Relaxed structures: P63/mmc PtSn(10-10) on Pm-3m LaPb3(110)

3 cells of PtSn(10-10) on 2 of LaPb3(110), with [1-21-3] along [1-10]; the film is strained by +4.0% and −2.7% in the plane and +0.1% along its normal. The learned potential PET-MAD placed the film on the substrate, for up to three pairs of terminations. DFT then relaxed up to 6 Å on each side of the interface, with the rest of the substrate held and the rest of the film rigid, and the same atoms of each slab alone.

The interface (8 La, 24 Pb, 24 Pt and 24 Sn atoms), relaxed in r2SCAN+rVV10:
80
Lattice="0 6.9593 0 -9.842 0 0 0 0 40.32" pbc="T T F"
Pb -7.383 1.65 6.732
Pb -2.462 1.65 6.732
Pb -7.38 5.309 6.747
Pb -2.459 5.309 6.747
Pb -4.921 0.004 8.169
Pb 0 0.004 8.169
La -4.922 3.485 8.509
La -0.001 3.485 8.509
Pb -7.377 1.726 10.123
Pb -2.456 1.726 10.123
Pb -7.379 5.241 10.126
Pb -2.458 5.241 10.126
La -4.921 0 11.876
La 0 0 11.876
Pb -4.921 3.48 11.876
Pb 0 3.48 11.876
Pb -7.382 1.74 13.616
Pb -2.461 1.74 13.616
Pb -7.382 5.22 13.616
Pb -2.461 5.22 13.616
Pb -5.012 6.932 15.262
La -9.814 3.493 15.352
La -4.942 3.485 15.419
Pb -9.761 6.935 15.392
Pb -2.345 1.634 16.824
Pb -2.35 5.145 17.219
Pb -7.494 5.261 17.216
Pb -7.464 1.886 17.275
La -4.838 0.098 18.499
La -9.822 0.113 19.083
Pb -5.592 3.885 19.456
Pb -2.702 2.541 19.68
Sn -9.469 3.747 20.421
Sn -6.676 1.165 20.786
Sn -2.904 5.874 20.763
Pt -9.06 1.452 21.847
Pt -5.47 5.849 21.779
Pt -4.012 1.292 21.875
Pt -7.109 3.579 21.917
Pt -0.477 5.925 21.873
Pt -2.091 3.603 22.126
Sn -7.924 5.96 23.048
Sn -1.555 1.173 23.116
Sn -4.639 3.624 23.108
Sn -4.745 0.101 24.19
Sn -7.996 2.478 24.215
Sn -1.373 4.831 24.338
Pt -7.172 0.153 25.428
Pt -5.532 2.46 25.441
Pt -2.289 0.157 25.483
Pt -0.586 2.438 25.456
Pt -8.78 4.801 25.48
Pt -3.899 4.772 25.465
Sn -9.626 0.146 26.674
Sn -3.064 2.466 26.674
Sn -6.345 4.785 26.674
Sn -6.346 1.306 27.816
Sn -9.627 3.626 27.816
Sn -3.065 5.946 27.816
Pt -8.807 1.306 29.013
Pt -3.886 1.306 29.014
Pt -7.167 3.625 29.014
Pt -2.246 3.626 29.013
Pt -5.527 5.946 29.013
Pt -0.605 5.945 29.014
Sn -1.422 1.306 30.218
Sn -4.702 3.626 30.218
Sn -7.983 5.945 30.218
Sn -4.706 0.144 31.361
Sn -7.987 2.464 31.361
Sn -1.425 4.783 31.361
Pt -2.257 0.13 32.511
Pt -7.155 0.161 32.518
Pt -5.537 2.45 32.511
Pt -0.594 2.481 32.518
Pt -8.818 4.769 32.511
Pt -3.874 4.8 32.518
Sn -9.626 0.145 33.618
Sn -3.065 2.465 33.618
Sn -6.345 4.785 33.618

The strained slab of P63/mmc PtSn(10-10) alone (24 Pt and 24 Sn atoms), relaxed in r2SCAN+rVV10:
48
Lattice="0 6.9593 0 -9.842 0 0 0 0 25.92" pbc="T T F"
Sn -3.068 5.958 6.55
Sn -6.349 1.317 6.551
Sn -9.628 3.639 6.551
Pt -8.823 1.307 7.68
Pt -3.874 1.331 7.679
Pt -2.261 3.626 7.679
Pt -7.154 3.651 7.679
Pt -5.541 5.946 7.679
Pt -0.594 5.971 7.679
Sn -1.428 1.319 8.809
Sn -4.707 3.638 8.809
Sn -7.988 5.958 8.809
Sn -4.708 0.159 9.963
Sn -7.989 2.479 9.963
Sn -1.427 4.799 9.963
Pt -7.165 0.148 11.157
Pt -2.251 0.171 11.158
Pt -5.532 2.49 11.158
Pt -0.604 2.468 11.158
Pt -8.812 4.81 11.158
Pt -3.884 4.788 11.157
Sn -9.629 0.16 12.385
Sn -3.067 2.479 12.385
Sn -6.348 4.799 12.385
Sn -6.349 1.32 13.527
Sn -9.63 3.64 13.527
Sn -3.068 5.96 13.527
Pt -8.81 1.32 14.723
Pt -3.889 1.319 14.724
Pt -7.17 3.639 14.724
Pt -2.249 3.64 14.723
Pt -5.53 5.959 14.723
Pt -0.608 5.959 14.724
Sn -1.425 1.32 15.929
Sn -4.705 3.639 15.929
Sn -7.986 5.959 15.929
Sn -4.709 0.158 17.072
Sn -7.989 2.478 17.072
Sn -1.428 4.797 17.072
Pt -2.26 0.144 18.222
Pt -7.158 0.175 18.229
Pt -5.54 2.463 18.222
Pt -0.597 2.494 18.229
Pt -8.821 4.783 18.222
Pt -3.877 4.814 18.229
Sn -9.629 0.159 19.329
Sn -3.068 2.479 19.329
Sn -6.348 4.798 19.329

The interface (8 La, 24 Pb, 24 Pt and 24 Sn atoms), relaxed in r2SCAN+rVV10:
80
Lattice="0 6.9593 0 -9.842 0 0 0 0 40.96" pbc="T T F"
Pb -7.39 1.826 6.791
Pb -2.47 1.826 6.791
Pb -4.929 0.043 7.84
Pb -0.008 0.043 7.84
La -4.925 3.52 8.436
La -0.004 3.52 8.436
Pb -7.378 1.577 9.931
Pb -2.457 1.577 9.931
Pb -7.384 5.215 10.004
Pb -2.463 5.215 10.004
La -4.923 0.023 11.723
La -0.003 0.023 11.723
Pb -4.921 3.503 11.764
Pb 0 3.503 11.764
Pb -7.382 1.74 13.436
Pb -2.461 1.74 13.436
Pb -7.382 5.22 13.436
Pb -2.461 5.22 13.436
La -4.913 3.515 15.147
La -0.009 3.509 15.127
Pb -9.836 0.019 15.247
Pb -4.92 0.031 15.166
Pb -2.372 1.63 16.818
Pb -7.493 5.374 16.908
Pb -7.438 1.826 17.036
Pb -2.382 5.174 17.111
Pb -4.916 3.515 18.513
Pb 0 3.51 18.499
La -4.902 0.045 18.601
La -0.004 0.036 19.637
Pb -2.792 2.153 20.2
Pb -7.005 4.91 20.204
Sn -6.637 1.285 21.131
Sn -3.207 5.803 21.14
Sn -0.002 3.555 21.42
Pt -9.049 1.19 22.397
Pt -0.795 5.912 22.409
Pt -4.18 1.221 22.476
Pt -5.664 5.875 22.496
Pt -7.352 3.514 22.587
Pt -2.501 3.582 22.575
Sn -1.686 1.193 23.675
Sn -4.926 3.542 23.705
Sn -8.16 5.91 23.678
Sn -4.922 0.074 24.83
Sn -8.225 2.361 24.841
Sn -1.631 4.734 24.836
Pt -0.826 2.378 26.039
Pt -9.028 4.722 26.036
Pt -7.385 0.061 26.067
Pt -2.465 0.074 26.062
Pt -5.747 2.394 26.06
Pt -4.107 4.702 26.056
Sn -0.005 0.068 27.273
Sn -3.286 2.388 27.273
Sn -6.566 4.708 27.273
Sn -6.567 1.229 28.415
Sn -0.006 3.549 28.415
Sn -3.287 5.868 28.415
Pt -9.029 1.229 29.612
Pt -4.107 1.228 29.612
Pt -7.388 3.548 29.612
Pt -2.467 3.548 29.612
Pt -5.748 5.868 29.612
Pt -0.827 5.868 29.612
Sn -1.643 1.228 30.817
Sn -4.924 3.548 30.817
Sn -8.204 5.868 30.817
Sn -4.927 0.066 31.96
Sn -8.208 2.386 31.96
Sn -1.647 4.706 31.96
Pt -7.377 0.083 33.117
Pt -2.478 0.052 33.11
Pt -5.759 2.372 33.11
Pt -0.815 2.403 33.117
Pt -9.04 4.692 33.11
Pt -4.096 4.723 33.117
Sn -0.005 0.068 34.217
Sn -3.286 2.387 34.217
Sn -6.567 4.707 34.217

The interface (8 La, 24 Pb, 24 Pt and 24 Sn atoms), relaxed in r2SCAN+rVV10:
80
Lattice="0 6.9593 0 -9.842 0 0 0 0 40.32" pbc="T T F"
Pb -9.832 3.49 6.619
Pb -4.911 3.49 6.619
La -4.925 0.012 7.161
La -0.004 0.012 7.161
Pb -7.385 1.898 8.348
Pb -2.464 1.898 8.348
Pb -7.383 5.082 8.354
Pb -2.462 5.082 8.354
La -4.926 3.482 10.262
La -0.005 3.482 10.262
Pb -9.836 0.003 10.376
Pb -4.915 0.003 10.376
Pb -7.382 1.74 11.956
Pb -2.461 1.74 11.956
Pb -7.382 5.22 11.956
Pb -2.461 5.22 11.956
La -4.921 0 13.696
La 0 0 13.696
Pb -4.921 3.48 13.696
Pb 0 3.48 13.696
Pb -2.405 5.283 15.362
Pb -2.449 1.724 15.465
Pb -7.328 1.773 15.473
Pb -7.377 5.346 15.555
La -4.831 3.573 17.02
La -0.017 3.519 17.141
Pb -9.731 0.183 17.18
Pb -5.696 0.133 17.954
Pb -2.665 5.733 18.515
Pb -3.042 1.746 19.258
Pb -6.842 3.491 19.585
Pb -9.42 5.437 19.784
Sn -0.216 2.283 20.637
Sn -6.715 0.108 20.783
Sn -3.581 4.612 21.05
Pt -9.236 0.026 22.044
Pt -7.629 2.361 22.018
Pt -6.058 4.721 22.049
Pt -4.306 0.07 22.057
Pt -2.665 2.293 22.066
Pt -1.036 4.603 22.096
Sn -5.17 2.37 23.229
Sn -1.838 6.955 23.246
Sn -8.452 4.651 23.301
Sn -8.442 1.201 24.365
Sn -1.888 3.478 24.396
Sn -5.163 5.851 24.367
Pt -5.984 1.199 25.598
Pt -1.056 1.168 25.616
Pt -9.273 3.51 25.63
Pt -4.354 3.511 25.599
Pt -7.614 5.832 25.622
Pt -2.709 5.826 25.599
Sn -3.526 1.185 26.834
Sn -6.806 3.505 26.834
Sn -0.245 5.825 26.834
Sn -6.807 0.026 27.975
Sn -0.246 2.345 27.975
Sn -3.526 4.665 27.975
Pt -9.268 0.025 29.172
Pt -4.347 0.025 29.173
Pt -7.628 2.345 29.173
Pt -2.707 2.345 29.172
Pt -5.988 4.665 29.172
Pt -1.067 4.665 29.173
Sn -1.883 0.025 30.378
Sn -5.163 2.345 30.378
Sn -8.444 4.665 30.378
Sn -8.448 1.183 31.52
Sn -1.887 3.503 31.52
Sn -5.167 5.823 31.52
Pt -5.999 1.169 32.67
Pt -1.055 1.2 32.677
Pt -9.28 3.489 32.67
Pt -4.336 3.52 32.677
Pt -7.616 5.84 32.677
Pt -2.718 5.809 32.67
Sn -3.526 1.184 33.778
Sn -6.807 3.504 33.778
Sn -0.245 5.824 33.778
